Relaxed structures: amorphous Fe68Zr20Co12

A learned potential made each cell by melting and quenching, and DFT then relaxed it at 0 K.

A cell of the glass, with its volume free (12 Co, 68 Fe and 20 Zr atoms), relaxed in r2SCAN:
100
Lattice="11.1622 0 0 0 11.1622 0 0 0 11.1622" pbc="T T T"
Fe 6.302 6.757 0.205
Fe 10.531 7.782 0.375
Co 3.157 0.199 0.55
Fe 5.057 2.681 0.716
Zr 0.579 1.229 0.807
Fe 10.342 10.185 0.849
Fe 0.146 3.999 0.896
Fe 8.678 0.78 1.069
Zr 3.739 6.396 1.209
Zr 7.929 8.885 1.197
Zr 5.934 0.24 1.334
Co 0.851 6.177 1.302
Fe 5.012 8.751 1.264
Fe 7.434 2.907 1.36
Zr 1.789 8.845 1.511
Zr 8.994 5.681 1.649
Fe 2.205 4.075 1.676
Fe 6.336 4.898 1.697
Fe 9.652 2.952 2.325
Fe 4.281 4.149 2.455
Zr 3.311 1.618 2.666
Fe 6.363 7.05 2.678
Fe 10.396 9.325 2.958
Fe 3.821 10.17 2.952
Fe 1.278 10.938 3.043
Fe 10.155 0.621 3.148
Fe 0.721 2.514 3.08
Co 5.921 2.75 3.183
Fe 0.139 4.771 3.338
Co 7.9 1.654 3.356
Co 6.115 9.279 3.444
Fe 8.082 10.489 3.417
Fe 2.326 6.236 3.471
Fe 11.112 7.133 3.494
Fe 4.161 7.848 3.569
Fe 7.962 4.29 3.875
Fe 5.747 0.474 4.119
Fe 2.44 3.805 4.14
Zr 8.401 7.649 4.321
Zr 5.181 5.204 4.54
Fe 9.844 2.595 4.671
Zr 1.837 8.932 4.735
Fe 1.058 1.166 4.943
Fe 3.333 0.23 5.018
Co 4.293 2.543 4.957
Fe 9.882 5.454 5.244
Fe 6.763 2.914 5.54
Fe 1.193 6.145 5.529
Co 4.619 9.51 5.457
Zr 10.064 10.176 5.458
Fe 8.153 0.93 5.562
Fe 0.628 3.605 5.61
Fe 5.987 7.616 5.592
Fe 7.03 9.952 5.654
Fe 3.488 7.021 5.822
Fe 7.46 5.632 6.169
Fe 2.915 4.509 6.344
Fe 10.546 7.497 6.416
Fe 5.455 0.86 6.481
Fe 8.91 3.699 6.585
Fe 2.794 1.831 6.744
Co 1.321 10.736 6.686
Zr 10.723 1.704 7.172
Fe 4.823 3.188 7.182
Fe 5.057 5.637 7.254
Fe 3.626 10.495 7.366
Zr 8.133 8.233 7.579
Fe 4.855 8.099 7.713
Fe 8.391 10.811 7.674
Fe 7.474 1.752 7.92
Zr 0.359 5.097 7.904
Zr 1.856 8.3 7.856
Fe 6 10.283 8.006
Fe 6.914 4.044 8.123
Fe 10.689 9.864 8.062
Fe 8.89 5.722 8.187
Co 2.917 5.874 8.21
Fe 2.573 3.33 8.579
Fe 9.271 3.417 8.888
Fe 6.553 6.421 8.865
Fe 10.574 7.551 8.988
Zr 1.783 0.555 9.099
Zr 4.843 1.368 9.269
Zr 9.726 0.752 9.753
Fe 0.394 2.993 9.781
Fe 4.154 7.023 9.803
Fe 6.449 8.68 9.883
Zr 4.876 4.491 10.03
Co 9.154 9.39 9.959
Fe 7.181 11.011 10.028
Zr 3.876 9.557 10.063
Fe 0.698 9.547 10.224
Co 7.242 2.296 10.257
Fe 10.353 5.429 10.342
Fe 8.473 7.109 10.259
Co 1.549 7.244 10.314
Fe 7.698 4.762 10.445
Fe 1.955 4.95 10.404
Fe 2.766 2.583 10.941
Fe 9.41 3.079 11.158

A cell of the glass, with its volume free (12 Co, 68 Fe and 20 Zr atoms), relaxed in r2SCAN:
100
Lattice="11.1767 0 0 0 11.1767 0 0 0 11.1767" pbc="T T T"
Zr 2.265 2.986 0.107
Fe 7.836 10.617 0.066
Fe 8.764 2.552 0.224
Fe 10.532 7.468 0.346
Fe 4.807 3.996 0.746
Co 4.204 7.743 0.876
Fe 6.651 8.485 0.928
Fe 5.235 10.577 0.916
Fe 10.863 2.411 1.197
Co 8.316 6.753 1.304
Fe 9.869 0.169 1.357
Zr 6.426 1.796 1.354
Fe 7.589 4.427 1.368
Co 9.002 9.073 1.352
Fe 3.714 1.322 1.517
Fe 0.22 9.46 1.458
Zr 10.742 5.089 1.739
Co 1.528 7.298 1.722
Fe 1.332 0.927 1.956
Fe 2.964 5.332 2.12
Zr 2.815 9.843 2.097
Zr 5.696 6.158 2.497
Fe 7.185 10.532 2.461
Co 8.555 1.543 2.664
Fe 5.247 8.918 2.925
Co 7.509 8.152 3.211
Fe 4.956 0.183 3.294
Zr 10.316 7.761 3.326
Zr 1.445 3.435 3.425
Fe 10.758 1.381 3.547
Zr 4.546 3.113 3.457
Fe 8.386 5.62 3.481
Fe 3.365 7.465 3.454
Fe 9.544 3.433 3.568
Fe 7.102 3.618 3.603
Fe 0.536 10.493 3.715
Fe 2.711 0.978 3.853
Fe 1.363 6.194 3.928
Fe 8.974 10.221 3.92
Fe 1.38 8.511 4.627
Fe 3.705 5.341 4.705
Zr 7.012 1.234 4.847
Fe 10.442 5.316 4.775
Fe 6.429 9.746 4.87
Fe 6.272 5.326 5.115
Fe 5.256 7.56 5.094
Zr 3.562 9.786 5.222
Fe 9.623 0.981 5.578
Fe 4.297 1.183 5.611
Fe 11.077 3.096 5.58
Zr 8.183 7.45 5.606
Fe 10.51 9.517 5.649
Fe 2.794 3.069 5.671
Fe 1.382 5.031 6.048
Zr 1.2 0.711 6.092
Fe 5.325 3.436 6.121
Zr 8.439 3.87 6.144
Fe 2.781 7.112 6.083
Fe 11.112 7.09 6.281
Fe 8.24 10.229 6.366
Fe 3.615 4.876 7.214
Fe 5.623 6.407 7.27
Zr 5.762 11.019 7.447
Fe 4.309 8.513 7.472
Fe 8.178 1.192 7.567
Fe 1.251 3.211 7.644
Zr 1.239 9.136 7.611
Fe 10.358 2.184 7.683
Fe 10.24 10.912 7.744
Fe 10.613 4.938 7.79
Co 6.874 8.403 7.755
Fe 9.533 8.617 7.76
Fe 6.128 2.455 8.109
Fe 8.387 6.552 8.098
Co 3.209 10.614 8.062
Zr 3.465 2.007 8.153
Fe 6.969 4.642 8.203
Fe 1.563 6.475 8.18
Fe 1.025 0.712 8.874
Co 3.823 6.776 8.924
Fe 8.068 10.235 8.883
Co 8.575 3.067 8.955
Co 10.725 7.251 9.108
Fe 2.221 4.546 9.244
Fe 4.579 4.159 9.477
Fe 7.061 1.125 9.815
Fe 9.673 0.932 9.855
Fe 11.053 3.145 9.916
Zr 5.312 9.309 9.867
Fe 10.339 9.64 10.096
Fe 8.338 8.094 10.178
Zr 9.159 5.244 10.3
Zr 6.139 6.273 10.328
Fe 4.798 1.735 10.424
Fe 6.728 3.532 10.422
Co 0.743 5.746 10.543
Zr 1.944 8.44 10.494
Fe 3.113 11.173 10.496
Fe 3.205 5.857 11.03
Fe 0.699 0.118 11.086

A cell of the glass, with its volume free (12 Co, 68 Fe and 20 Zr atoms), relaxed in r2SCAN:
100
Lattice="11.171 0 0 0 11.171 0 0 0 11.171" pbc="T T T"
Zr 4.18 6.224 0.069
Fe 8.599 5.807 0.361
Fe 1.356 6.585 0.355
Fe 10.785 4.04 0.539
Zr 7.23 10.302 0.493
Zr 0.795 0.084 0.809
Fe 5.198 0.893 0.833
Fe 9.239 1.317 0.858
Fe 2.401 4.217 1.074
Fe 8.099 3.638 1.343
Co 10.389 6.995 1.305
Fe 3.045 1.848 1.381
Fe 9.773 9.562 1.43
Fe 5.325 3.474 1.526
Fe 6.555 5.762 1.815
Fe 8.012 7.837 1.856
Fe 5.331 7.992 1.859
Fe 0.826 8.685 1.919
Co 0.72 2.416 1.976
Zr 3.478 10.142 1.955
Fe 7.246 1.382 2.22
Fe 2.72 7.405 2.196
Co 8.972 5.51 2.749
Fe 9.703 2.685 2.948
Fe 5.871 10.152 2.896
Zr 0.658 5.203 2.984
Co 2.706 3.219 3.349
Zr 4.04 5.531 3.252
Fe 8.127 9.967 3.283
Fe 2.03 0.798 3.512
Zr 10.57 0.032 3.575
Zr 4.847 1.403 3.608
Zr 7.026 3.767 3.783
Zr 10.045 8.001 3.812
Fe 4.182 8.215 3.997
Co 1.662 9.331 4.069
Zr 6.694 7.239 4.197
Fe 7.901 1.01 4.528
Fe 0.686 2.535 4.516
Fe 1.869 7.026 4.639
Fe 3.691 10.44 4.617
Co 9.987 4.125 4.702
Fe 4.46 3.65 5.019
Fe 8.49 5.794 5.162
Fe 2.195 4.67 5.534
Fe 10.882 6.132 5.531
Zr 6.293 10.031 5.643
Fe 9.014 10.042 5.592
Fe 10.069 1.441 5.794
Fe 2.821 2.118 5.802
Co 4.315 5.896 5.943
Fe 8.295 3.057 6.011
Fe 6.056 1.952 6.055
Fe 0.134 8.517 6.139
Fe 6.438 4.631 6.24
Zr 1.477 10.992 6.239
Co 8.803 7.799 6.496
Zr 3.328 8.278 6.546
Fe 0.096 3.705 6.608
Fe 4.211 0.265 6.701
Fe 6.391 7.125 6.851
Fe 7.855 0.727 7.056
Fe 4.56 3.179 7.425
Zr 9.055 5.13 7.653
Zr 1.043 6.191 7.789
Co 0.65 1.803 7.854
Zr 10.145 10.761 7.873
Fe 9.498 2.393 8.002
Fe 2.214 3.603 7.967
Fe 5.152 9.329 8.015
Fe 3.679 5.506 8.218
Fe 7.064 2.87 8.334
Co 2.966 1.387 8.368
Fe 1.061 8.938 8.369
Fe 6.057 5.005 8.508
Fe 10.019 7.889 8.516
Zr 7.582 9.214 8.598
Fe 3.155 10.146 8.678
Zr 5.617 0.57 8.967
Fe 5.353 7.22 8.972
Fe 0.007 3.87 9.14
Fe 7.826 6.527 9.315
Fe 2.899 7.616 9.278
Fe 1.174 0.01 9.372
Fe 8.273 0.894 9.546
Co 1.942 4.922 10.016
Fe 10.572 1.605 10.058
Fe 8.83 3.561 10.148
Fe 10.498 6.022 10.063
Zr 4.278 3.166 10.169
Fe 1.667 2.383 10.384
Fe 9.785 10.377 10.371
Fe 4.806 9.263 10.495
Fe 3.284 0.357 10.638
Fe 0.137 8.533 10.62
Fe 6.576 4.741 10.778
Co 8.968 8.101 10.77
Fe 6.893 2.191 10.996
Fe 6.634 7.513 11.04
Fe 2.4 9.071 10.967

A cell of the glass, with its volume free (12 Co, 68 Fe and 20 Zr atoms), relaxed in r2SCAN:
100
Lattice="11.1717 0 0 0 11.1717 0 0 0 11.1717" pbc="T T T"
Fe 3.029 10.95 -0.001
Co 6.056 5.765 0.246
Fe 2.471 2.128 0.329
Co 6.677 1.799 0.406
Fe 1.97 4.838 0.481
Fe 5.385 10.131 0.49
Zr 9.92 9.726 0.885
Zr 0.006 6.644 1.221
Fe 7.36 8.958 1.447
Fe 7.709 0.142 1.51
Fe 2.59 7.255 1.572
Co 1.474 9.363 1.589
Fe 8.376 2.754 1.835
Zr 4.601 1.161 1.865
Zr 0.288 3.115 1.936
Zr 5.216 7.736 1.874
Fe 6.095 3.724 1.992
Fe 1.49 0.514 2.146
Co 9.191 4.943 2.093
Co 4.209 5.345 2.056
Fe 3.081 3.404 2.259
Fe 7.171 5.894 2.321
Fe 9.885 0.858 2.427
Fe 3.55 9.768 2.376
Fe 8.897 7.556 2.583
Fe 1.806 5.388 2.98
Co 6.005 10.169 3.007
Fe 11.157 9.901 3.324
Fe 6.957 1.34 3.511
Fe 1.28 7.823 3.709
Fe 10.783 5.495 3.793
Co 4.873 2.911 3.912
Zr 8.591 10.102 3.945
Fe 2.567 1.794 3.976
Fe 3.497 7.059 3.956
Fe 5.557 5.704 4.079
Fe 7.07 3.885 4.249
Fe 0.165 1.125 4.341
Zr 9.45 3.041 4.264
Co 4.517 0.425 4.414
Co 8.466 5.837 4.448
Fe 6.875 7.849 4.361
Fe 10.176 7.781 4.485
Fe 3.382 4.509 4.603
Fe 4.655 9.062 4.653
Fe 1.047 3.572 4.936
Zr 2.161 10.329 4.887
Fe 1.647 6.001 5.427
Fe 6.431 10.591 5.462
Fe 5.936 1.834 5.734
Fe 8.307 0.976 5.751
Fe 3.496 2.369 6.052
Fe 5.365 4.219 6.09
Fe 4.445 6.43 6.17
Fe 0.571 8.095 6.186
Fe 7.082 6.074 6.314
Fe 8.636 7.979 6.271
Fe 2.97 8.189 6.335
Co 1.441 1.233 6.413
Fe 10.414 2.311 6.54
Zr 10.581 10.57 6.495
Zr 10.254 5.46 6.567
Fe 4.183 11.129 6.787
Zr 7.738 3.392 7.04
Fe 3.165 4.585 7.096
Zr 5.723 8.638 7.213
Fe 8.171 10.063 7.282
Fe 1.022 3.6 7.615
Fe 6.372 0.567 7.773
Fe 1.623 6.529 7.797
Fe 5.039 2.757 7.997
Fe 8.868 1.036 8.149
Fe 7.768 7.675 8.449
Zr 1.951 9.69 8.352
Fe 0.134 1.252 8.571
Fe 9.873 3.375 8.731
Zr 5.718 5.513 8.661
Co 3.696 7.346 8.674
Zr 2.766 1.635 8.764
Fe 8.631 5.403 8.813
Zr 10.377 7.952 8.752
Fe 4.509 10.061 9.184
Fe 10.23 10.512 9.335
Fe 7.05 2.359 9.363
Fe 2.58 4.681 9.356
Fe 0.068 5.394 9.363
Zr 7.431 10.255 9.906
Fe 5.055 0.977 10.098
Fe 5.698 8.003 10.137
Fe 0.708 3.08 10.181
Fe 1.647 7.073 10.199
Co 0.871 9.263 10.578
Zr 9.429 1.592 10.799
Fe 3.881 6.28 10.826
Fe 0.734 0.526 10.91
Zr 4.636 3.575 10.87
Fe 7.602 4.119 10.931
Fe 3.4 8.674 10.92
Fe 9.98 4.405 11.104
Zr 8.288 6.895 11.053
